Relaxed structures: I41/amd ZrSiO4(100) on F-43m BAs(111)B

2 cells of ZrSiO4(100) on 8 of BAs(111)B, with [010] along [10-1]; the film is strained by +2.4% and −2.2% in the plane and +0.5% along its normal. The learned potential PET-MAD placed the film on the substrate, for up to three pairs of terminations. DFT then relaxed up to 6 Å on each side of the interface, with the rest of the substrate held and the rest of the film rigid, and the same atoms of each slab alone.

The strained slab of I41/amd ZrSiO4(100) alone (96 O, 24 Si and 24 Zr atoms), relaxed in r2SCAN+rVV10:
144
Lattice="6.7606 0 0 0 11.7097 0 0 0 32" pbc="T T F"
O 6.751 2.342 6.524
O 3.37 3.351 6.525
O 6.751 8.197 6.524
O 3.37 9.206 6.525
O 2.165 1.031 7.579
O 4.575 1.03 7.578
Si 3.37 2.145 7.592
Si 6.75 3.549 7.591
O 1.195 4.662 7.579
O 5.545 4.663 7.577
O 2.165 6.886 7.579
O 4.575 6.885 7.578
Si 3.37 8 7.592
Si 6.75 9.403 7.591
O 1.195 10.517 7.579
O 5.545 10.518 7.577
Zr 6.75 0.699 7.75
Zr 6.75 6.554 7.75
Zr 3.37 4.994 7.75
Zr 3.37 10.849 7.75
O 6.75 2.585 8.937
O 3.371 3.109 8.938
O 6.75 8.44 8.937
O 3.371 8.964 8.938
O 6.75 0.261 9.804
O 3.371 5.433 9.804
O 6.75 6.116 9.804
O 3.371 11.288 9.804
Si 3.37 0.657 11.023
O 2.13 1.698 11.021
O 4.61 1.697 11.024
Zr 6.751 2.129 11.018
Zr 3.37 3.565 11.018
O 1.23 3.996 11.021
O 5.51 3.998 11.024
Si 6.751 5.037 11.022
Si 3.37 6.512 11.023
O 2.13 7.553 11.021
O 4.61 7.551 11.024
Zr 6.751 7.984 11.018
Zr 3.37 9.42 11.018
O 1.23 9.851 11.021
O 5.51 9.853 11.024
Si 6.751 10.892 11.022
O 6.757 0.24 12.243
O 3.365 5.455 12.244
O 6.757 6.095 12.243
O 3.365 11.31 12.244
O 6.75 2.526 13.117
O 3.369 3.168 13.117
O 6.75 8.381 13.117
O 3.369 9.023 13.117
Zr 6.748 0.652 14.341
O 2.131 1.059 14.342
O 4.605 1.064 14.338
Si 3.368 2.106 14.34
Si 6.752 3.589 14.34
O 1.23 4.634 14.341
O 5.516 4.632 14.34
Zr 3.37 5.04 14.341
Zr 6.748 6.507 14.341
O 2.131 6.914 14.342
O 4.605 6.919 14.338
Si 3.368 7.96 14.34
Si 6.752 9.443 14.34
O 1.23 10.489 14.341
O 5.516 10.487 14.34
Zr 3.37 10.895 14.341
O 6.745 2.528 15.564
O 3.377 3.167 15.563
O 6.745 8.383 15.564
O 3.377 9.022 15.563
O 6.749 0.24 16.437
O 3.37 5.454 16.437
O 6.749 6.095 16.437
O 3.37 11.309 16.437
Si 3.372 0.661 17.66
O 2.135 1.705 17.66
O 4.61 1.706 17.661
Zr 6.751 2.113 17.66
Zr 3.368 3.579 17.66
O 1.225 3.991 17.658
O 5.511 3.987 17.662
Si 6.749 5.033 17.66
Si 3.372 6.516 17.66
O 2.135 7.56 17.66
O 4.61 7.561 17.661
Zr 6.751 7.968 17.66
Zr 3.368 9.434 17.66
O 1.225 9.846 17.658
O 5.511 9.842 17.662
Si 6.749 10.888 17.66
O 6.757 0.24 18.883
O 3.365 5.455 18.884
O 6.757 6.095 18.883
O 3.365 11.31 18.884
O 6.75 2.526 19.757
O 3.369 3.168 19.756
O 6.75 8.381 19.757
O 3.369 9.023 19.756
Zr 6.75 0.635 20.982
O 2.129 1.07 20.977
O 4.61 1.07 20.973
Si 3.37 2.11 20.977
Si 6.75 3.584 20.977
O 1.229 4.625 20.976
O 5.51 4.625 20.974
Zr 3.369 5.057 20.983
Zr 6.75 6.49 20.982
O 2.129 6.925 20.977
O 4.61 6.925 20.973
Si 3.37 7.964 20.977
Si 6.75 9.439 20.977
O 1.229 10.48 20.976
O 5.51 10.48 20.974
Zr 3.369 10.912 20.983
O 6.749 2.509 22.198
O 3.369 3.186 22.197
O 6.749 8.363 22.198
O 3.369 9.04 22.197
O 6.747 0.181 23.061
O 3.372 5.511 23.061
O 6.747 6.036 23.061
O 3.372 11.366 23.061
Zr 6.749 2.059 24.247
Zr 3.369 3.629 24.248
Zr 6.749 7.914 24.247
Zr 3.369 9.484 24.248
Si 3.369 0.619 24.412
O 2.162 1.732 24.425
O 4.577 1.733 24.426
O 1.197 3.96 24.421
O 5.543 3.96 24.425
Si 6.75 5.071 24.41
Si 3.369 6.474 24.412
O 2.162 7.587 24.425
O 4.577 7.588 24.426
O 1.197 9.815 24.421
O 5.543 9.814 24.425
Si 6.75 10.926 24.41
O 6.75 0.419 25.48
O 3.369 5.271 25.48
O 6.75 6.274 25.48
O 3.369 11.126 25.48

The interface (64 As, 64 B, 96 O, 24 Si and 24 Zr atoms), relaxed in r2SCAN+rVV10:
272
Lattice="6.7606 0 0 0 11.7097 0 0 0 56" pbc="T T F"
As 5.098 2.957 6.825
As 1.717 8.812 6.825
B 3.592 2.073 8.313
B 6.554 2.083 8.325
B 0.211 7.928 8.313
B 3.174 7.938 8.325
B 5.088 4.651 8.377
B 1.708 10.505 8.377
B 1.708 4.896 8.608
B 5.089 10.751 8.608
As 0.042 0.033 8.837
As 3.377 0.029 8.837
As 1.701 2.927 8.838
As 3.423 5.888 8.837
As 6.758 5.883 8.837
As 5.081 8.782 8.838
As 5.051 2.939 9.471
As 1.671 8.794 9.471
B 0.003 0.014 11.042
B 3.379 0.015 11.041
B 3.383 5.869 11.042
B 6.76 5.87 11.041
B 1.688 2.916 11.059
B 5.068 8.77 11.059
B 5.074 2.915 11.39
B 1.693 8.77 11.39
As 5.07 0.942 11.82
As 1.693 0.97 11.759
As 0.022 3.932 11.817
As 3.355 3.919 11.812
As 1.689 6.797 11.82
As 5.073 6.825 11.759
As 3.402 9.787 11.817
As 6.735 9.773 11.812
B 1.69 0.976 13.875
B 5.07 0.976 13.875
B 0 3.903 13.875
B 3.38 3.903 13.875
B 1.69 6.831 13.875
B 5.07 6.831 13.875
B 0 9.758 13.875
B 3.38 9.758 13.875
As 0 1.952 14.565
As 3.38 1.952 14.565
As 1.69 4.879 14.565
As 5.07 4.879 14.565
As 0 7.807 14.565
As 3.38 7.807 14.565
As 1.69 10.734 14.565
As 5.07 10.734 14.565
B 0 1.952 16.635
B 3.38 1.952 16.635
B 1.69 4.879 16.635
B 5.07 4.879 16.635
B 0 7.807 16.635
B 3.38 7.807 16.635
B 1.69 10.734 16.635
B 5.07 10.734 16.635
As 0 0 17.325
As 3.38 0 17.325
As 1.69 2.927 17.325
As 5.07 2.927 17.325
As 0 5.855 17.325
As 3.38 5.855 17.325
As 1.69 8.782 17.325
As 5.07 8.782 17.325
B 0 0 19.395
B 3.38 0 19.395
B 1.69 2.927 19.395
B 5.07 2.927 19.395
B 0 5.855 19.395
B 3.38 5.855 19.395
B 1.69 8.782 19.395
B 5.07 8.782 19.395
As 1.69 0.976 20.085
As 5.07 0.976 20.085
As 0 3.903 20.085
As 3.38 3.903 20.085
As 1.69 6.831 20.085
As 5.07 6.831 20.085
As 0 9.758 20.085
As 3.38 9.758 20.085
B 1.69 0.976 22.155
B 5.07 0.976 22.155
B 0 3.903 22.155
B 3.38 3.903 22.155
B 1.69 6.831 22.155
B 5.07 6.831 22.155
B 0 9.758 22.155
B 3.38 9.758 22.155
As 0 1.952 22.845
As 3.38 1.952 22.845
As 1.69 4.879 22.845
As 5.07 4.879 22.845
As 0 7.807 22.845
As 3.38 7.807 22.845
As 1.69 10.734 22.845
As 5.07 10.734 22.845
B 3.381 1.949 24.811
B 0.015 7.801 24.805
B 3.369 7.802 24.949
B 6.742 1.945 24.959
B 1.693 4.873 24.965
B 5.077 4.892 24.959
B 1.696 10.744 24.971
B 5.074 10.73 24.96
As 3.394 0.053 25.629
As 1.713 2.881 25.579
As 5.017 2.923 25.613
As 0.013 5.906 25.622
As 3.387 5.858 25.641
As 5.105 8.735 25.553
As 1.648 8.771 25.627
As 6.759 11.702 25.66
B 5.74 8.319 27.44
B 2.336 2.489 27.495
B 4.346 2.49 27.547
B 0.021 6.691 27.542
B 3.396 0.829 27.553
B 0.976 8.342 27.577
B 6.753 0.093 27.742
B 3.385 5.95 27.71
As 3.241 4.013 28.362
As 6.6 9.821 28.382
As 1.682 0.918 28.623
As 5.152 1.019 28.633
As 1.775 6.821 28.624
As 5.058 6.831 28.625
O 2.48 4.291 30.132
O 5.851 9.55 30.134
O 2.198 10.258 30.235
O 5.588 3.586 30.255
Zr 2.235 0.275 31.417
Zr 5.615 1.854 31.419
O 3.46 2.137 31.394
O 0.995 2.244 31.417
Si 2.268 3.225 31.378
Si 5.608 4.702 31.394
O 0.085 5.774 31.364
Zr 2.232 6.203 31.435
Zr 5.614 7.625 31.425
O 0.998 8.045 31.428
O 3.463 8.062 31.35
Si 2.223 9.133 31.369
Si 5.648 10.608 31.394
O 4.373 11.585 31.43
O 0.08 11.693 31.413
O 4.381 5.787 31.455
O 2.226 4.325 32.573
O 5.605 9.495 32.574
O 5.6 3.707 32.686
O 2.218 10.119 32.671
O 2.2 0.72 33.512
O 5.578 1.396 33.512
O 2.209 6.594 33.507
O 5.592 7.231 33.504
Si 5.586 0.318 34.719
Si 2.204 1.795 34.722
O 0.976 2.85 34.718
O 3.438 2.846 34.714
Zr 5.589 3.249 34.731
Zr 2.209 4.713 34.723
O 0.073 5.133 34.733
O 4.345 5.132 34.741
Si 5.59 6.165 34.731
Si 2.208 7.658 34.734
O 0.966 8.694 34.738
O 3.454 8.689 34.736
Zr 5.59 9.108 34.724
Zr 2.208 10.572 34.724
O 0.057 10.975 34.707
O 4.355 10.974 34.719
O 2.204 0.736 35.949
O 5.597 1.375 35.948
O 2.204 6.591 35.949
O 5.597 7.23 35.948
O 5.59 3.662 36.821
O 2.208 4.303 36.821
O 5.59 9.517 36.821
O 2.208 10.158 36.821
Zr 2.21 0.321 38.045
Zr 5.588 1.788 38.045
O 0.97 2.195 38.047
O 3.445 2.199 38.043
Si 2.208 3.241 38.044
Si 5.592 4.724 38.045
O 0.069 5.769 38.046
O 4.355 5.768 38.044
Zr 2.21 6.176 38.045
Zr 5.588 7.642 38.045
O 0.97 8.05 38.047
O 3.445 8.054 38.043
Si 2.208 9.096 38.044
Si 5.592 10.579 38.045
O 0.069 11.624 38.046
O 4.355 11.622 38.044
O 5.585 3.663 39.269
O 2.216 4.302 39.268
O 5.585 9.518 39.269
O 2.216 10.157 39.268
O 2.21 0.734 40.141
O 5.589 1.376 40.141
O 2.21 6.589 40.141
O 5.589 7.231 40.141
Si 5.588 0.314 41.364
Si 2.212 1.796 41.364
O 0.975 2.84 41.364
O 3.45 2.842 41.366
Zr 5.59 3.248 41.365
Zr 2.208 4.715 41.365
O 0.065 5.127 41.363
O 4.351 5.122 41.367
Si 5.588 6.168 41.364
Si 2.212 7.651 41.364
O 0.975 8.695 41.364
O 3.45 8.697 41.366
Zr 5.59 9.103 41.365
Zr 2.208 10.57 41.365
O 0.065 10.981 41.363
O 4.351 10.977 41.367
O 2.204 0.736 42.589
O 5.597 1.375 42.588
O 2.204 6.591 42.589
O 5.597 7.23 42.588
O 5.59 3.662 43.461
O 2.208 4.303 43.461
O 5.59 9.517 43.461
O 2.208 10.158 43.461
Zr 2.209 0.338 44.688
Zr 5.589 1.771 44.687
O 0.969 2.205 44.682
O 3.449 2.205 44.678
Si 2.21 3.245 44.681
Si 5.589 4.719 44.682
O 0.069 5.76 44.68
O 4.35 5.76 44.678
Zr 2.209 6.193 44.688
Zr 5.589 7.626 44.687
O 0.969 8.06 44.682
O 3.449 8.06 44.678
Si 2.21 9.1 44.681
Si 5.589 10.574 44.682
O 0.069 11.615 44.68
O 4.35 11.615 44.678
O 5.588 3.644 45.902
O 2.209 4.321 45.901
O 5.588 9.499 45.902
O 2.209 10.176 45.901
O 2.211 0.792 46.766
O 5.587 1.317 46.766
O 2.211 6.647 46.766
O 5.587 7.171 46.766
Zr 5.589 3.195 47.952
Zr 2.209 4.764 47.953
Zr 5.589 9.049 47.952
Zr 2.209 10.619 47.953
Si 5.59 0.352 48.115
Si 2.209 1.755 48.117
O 1.002 2.868 48.13
O 3.416 2.868 48.13
O 0.037 5.095 48.126
O 4.382 5.095 48.129
Si 5.59 6.207 48.115
Si 2.209 7.609 48.117
O 1.002 8.722 48.13
O 3.416 8.723 48.13
O 0.037 10.95 48.126
O 4.382 10.95 48.129
O 2.209 0.551 49.184
O 5.59 1.554 49.185
O 2.209 6.406 49.184
O 5.59 7.409 49.185
